Relaxed structures: P-3m1 AgScSe2(10-10) on P63/mmc WSe2(0001)

3 cells of AgScSe2(10-10) on 8 of WSe2(0001), with [0001] along [11-20]; the film is strained by +0.1% and −1.9% in the plane and +1.0% along its normal. The learned potential PET-MAD placed the film on the substrate, for up to three pairs of terminations. DFT then relaxed up to 6 Å on each side of the interface, with the rest of the substrate held and the rest of the film rigid, and the same atoms of each slab alone.

The interface (21 Ag, 21 Sc, 106 Se and 32 W atoms), relaxed in r2SCAN+rVV10:
180
Lattice="6.5986 0 0 0 11.4292 0 0 0 64" pbc="T T F"
Se 1.656 0.946 7.54
Se 4.955 0.946 7.54
Se 0.006 3.803 7.54
Se 3.306 3.803 7.54
Se 1.656 6.66 7.54
Se 4.955 6.66 7.54
Se 0.006 9.518 7.54
Se 3.306 9.518 7.54
W 0.004 1.898 9.203
W 3.303 1.898 9.203
W 1.653 4.755 9.203
W 4.953 4.755 9.203
W 0.004 7.613 9.203
W 3.303 7.613 9.203
W 1.653 10.47 9.203
W 4.953 10.47 9.203
Se 1.653 0.945 10.864
Se 4.953 0.945 10.864
Se 0.004 3.803 10.864
Se 3.303 3.803 10.864
Se 1.653 6.66 10.864
Se 4.953 6.66 10.864
Se 0.004 9.517 10.864
Se 3.303 9.517 10.864
Se 0 1.905 14.179
Se 3.299 1.905 14.179
Se 1.65 4.762 14.179
Se 4.949 4.762 14.179
Se 0 7.619 14.179
Se 3.299 7.619 14.179
Se 1.65 10.477 14.179
Se 4.949 10.477 14.179
W 1.65 0.952 15.846
W 4.949 0.952 15.846
W 0 3.81 15.846
W 3.299 3.81 15.846
W 1.65 6.667 15.846
W 4.949 6.667 15.846
W 0 9.524 15.846
W 3.299 9.524 15.846
Se 0 1.905 17.512
Se 3.299 1.905 17.512
Se 1.65 4.762 17.512
Se 4.949 4.762 17.512
Se 0 7.619 17.512
Se 3.299 7.619 17.512
Se 1.65 10.477 17.512
Se 4.949 10.477 17.512
Se 1.65 0.952 20.721
Se 4.949 0.952 20.721
Se 0 3.81 20.721
Se 3.299 3.81 20.721
Se 1.65 6.667 20.721
Se 4.949 6.667 20.721
Se 0 9.524 20.721
Se 3.299 9.524 20.721
W 0 1.905 22.387
W 3.299 1.905 22.387
W 1.65 4.762 22.387
W 4.949 4.762 22.387
W 0 7.619 22.387
W 3.299 7.619 22.387
W 1.65 10.477 22.387
W 4.949 10.477 22.387
Se 1.65 0.952 24.054
Se 4.949 0.952 24.054
Se 0 3.81 24.054
Se 3.299 3.81 24.054
Se 1.65 6.667 24.054
Se 4.949 6.667 24.054
Se 0 9.524 24.054
Se 3.299 9.524 24.054
Se 3.293 1.897 27.325
Se 6.592 1.889 27.326
Se 1.642 4.761 27.304
Se 4.946 4.762 27.303
Se 3.292 7.628 27.318
Se 6.591 7.633 27.319
Se 1.645 10.475 27.342
Se 4.941 10.475 27.34
W 1.643 0.953 29.002
W 4.942 0.952 29.002
W 3.294 3.817 28.972
W 6.594 3.805 28.971
W 1.638 6.664 28.974
W 4.947 6.664 28.975
W 3.294 9.521 29.007
W 6.591 9.524 29.005
Se 3.292 1.93 30.644
Se 1.638 4.76 30.638
Se 4.953 4.76 30.632
Se 3.29 7.594 30.636
Se 6.592 1.914 30.667
Se 6.591 7.608 30.659
Se 1.643 10.476 30.677
Se 4.943 10.477 30.677
Se 3.608 0.906 33.92
Se 3.549 4.725 33.878
Se 3.612 8.545 33.926
Ag 5.288 2.844 34.984
Ag 5.29 6.603 34.982
Ag 5.305 10.442 35.026
Sc 2.236 2.812 35.08
Sc 2.238 6.639 35.084
Sc 2.243 10.44 35.082
Se 0.478 0.919 35.981
Se 0.473 4.726 35.977
Se 0.479 8.532 35.981
Se 3.501 2.822 37.352
Se 3.503 6.628 37.354
Se 3.499 10.44 37.364
Ag 5.311 0.912 38.235
Ag 5.314 4.719 38.233
Ag 5.312 8.529 38.235
Sc 1.897 0.916 38.387
Sc 1.897 4.726 38.388
Sc 1.898 8.535 38.387
Se 0.34 2.816 39.497
Se 0.34 6.625 39.497
Se 0.34 10.435 39.497
Se 3.406 0.942 40.607
Se 3.406 4.751 40.607
Se 3.406 8.561 40.607
Ag 5.172 2.834 41.75
Ag 5.172 6.644 41.75
Ag 5.172 10.453 41.75
Sc 1.872 2.833 41.75
Sc 1.872 6.643 41.75
Sc 1.872 10.453 41.75
Se 0.34 0.911 42.894
Se 0.34 4.721 42.894
Se 0.34 8.53 42.894
Se 3.406 2.846 44.005
Se 3.406 6.656 44.005
Se 3.406 10.466 44.005
Sc 1.872 0.929 45.147
Ag 5.172 0.929 45.147
Sc 1.872 4.738 45.147
Ag 5.172 4.739 45.147
Sc 1.872 8.548 45.147
Ag 5.172 8.548 45.147
Se 0.34 2.816 46.291
Se 0.34 6.625 46.291
Se 0.34 10.435 46.291
Se 3.406 0.942 47.402
Se 3.406 4.751 47.402
Se 3.406 8.561 47.402
Sc 1.872 2.833 48.545
Ag 5.172 2.834 48.544
Sc 1.872 6.643 48.545
Ag 5.172 6.644 48.544
Sc 1.872 10.453 48.545
Ag 5.172 10.453 48.544
Se 0.34 0.911 49.688
Se 0.34 4.721 49.688
Se 0.34 8.53 49.688
Se 3.406 2.846 50.799
Se 3.406 6.656 50.799
Se 3.406 10.466 50.799
Sc 1.867 0.939 51.933
Sc 1.867 4.749 51.933
Sc 1.867 8.559 51.933
Ag 5.071 0.942 51.969
Ag 5.071 4.752 51.969
Ag 5.071 8.561 51.969
Se 0.263 2.843 52.956
Se 0.263 6.653 52.956
Se 0.263 10.463 52.956
Se 3.269 0.936 54.322
Se 3.269 4.746 54.322
Se 3.269 8.556 54.322
Ag 5.115 2.843 55.216
Ag 5.115 6.653 55.216
Ag 5.115 10.463 55.216
Sc 1.514 2.844 55.254
Sc 1.514 6.654 55.254
Sc 1.514 10.463 55.254
Se 0.184 0.936 56.474
Se 0.184 4.746 56.474
Se 0.184 8.556 56.474

The strained slab of P-3m1 AgScSe2(10-10) alone (21 Ag, 21 Sc and 42 Se atoms), relaxed in r2SCAN+rVV10:
84
Lattice="6.5986 0 0 0 11.4292 0 0 0 35.84" pbc="T T F"
Se 3.583 0.92 6.636
Se 3.581 4.729 6.635
Se 3.581 8.539 6.635
Sc 2.255 2.824 7.842
Ag 5.279 2.828 7.803
Sc 2.254 6.634 7.842
Ag 5.279 6.635 7.801
Sc 2.254 10.444 7.842
Ag 5.279 10.445 7.802
Se 0.494 0.92 8.756
Se 0.494 4.73 8.756
Se 0.494 8.539 8.756
Se 3.519 2.823 10.124
Se 3.519 6.633 10.123
Se 3.518 10.442 10.123
Ag 5.324 0.911 11.024
Ag 5.323 4.721 11.028
Ag 5.324 8.531 11.025
Sc 1.916 0.918 11.154
Sc 1.915 4.728 11.154
Sc 1.916 8.537 11.154
Se 0.366 2.818 12.271
Se 0.366 6.627 12.271
Se 0.366 10.437 12.271
Se 3.432 0.944 13.381
Se 3.432 4.753 13.381
Se 3.432 8.563 13.381
Sc 1.898 2.836 14.524
Ag 5.198 2.836 14.524
Sc 1.898 6.645 14.524
Ag 5.198 6.646 14.524
Sc 1.898 10.455 14.524
Ag 5.198 10.456 14.524
Se 0.366 0.913 15.668
Se 0.366 4.723 15.668
Se 0.366 8.532 15.668
Se 3.432 2.849 16.779
Se 3.432 6.658 16.779
Se 3.432 10.468 16.779
Sc 1.898 0.931 17.921
Ag 5.198 0.931 17.921
Sc 1.898 4.741 17.921
Ag 5.198 4.741 17.921
Sc 1.898 8.55 17.921
Ag 5.198 8.551 17.921
Se 0.366 2.818 19.065
Se 0.366 6.627 19.065
Se 0.366 10.437 19.065
Se 3.432 0.944 20.176
Se 3.432 4.753 20.176
Se 3.432 8.563 20.176
Sc 1.898 2.836 21.319
Ag 5.198 2.836 21.318
Sc 1.898 6.645 21.319
Ag 5.198 6.646 21.318
Sc 1.898 10.455 21.319
Ag 5.198 10.456 21.318
Se 0.366 0.913 22.462
Se 0.366 4.723 22.462
Se 0.366 8.532 22.462
Se 3.432 2.849 23.573
Se 3.432 6.658 23.573
Se 3.432 10.468 23.573
Sc 1.893 0.942 24.707
Ag 5.097 0.944 24.743
Sc 1.893 4.752 24.707
Ag 5.097 4.754 24.743
Sc 1.893 8.561 24.707
Ag 5.097 8.563 24.743
Se 0.289 2.845 25.73
Se 0.289 6.655 25.73
Se 0.289 10.465 25.73
Se 3.295 0.938 27.096
Se 3.295 4.748 27.096
Se 3.295 8.558 27.096
Sc 1.54 2.846 28.028
Ag 5.141 2.846 27.99
Sc 1.54 6.656 28.028
Ag 5.141 6.655 27.99
Sc 1.54 10.466 28.028
Ag 5.141 10.465 27.99
Se 0.21 0.938 29.248
Se 0.21 4.748 29.248
Se 0.21 8.558 29.248
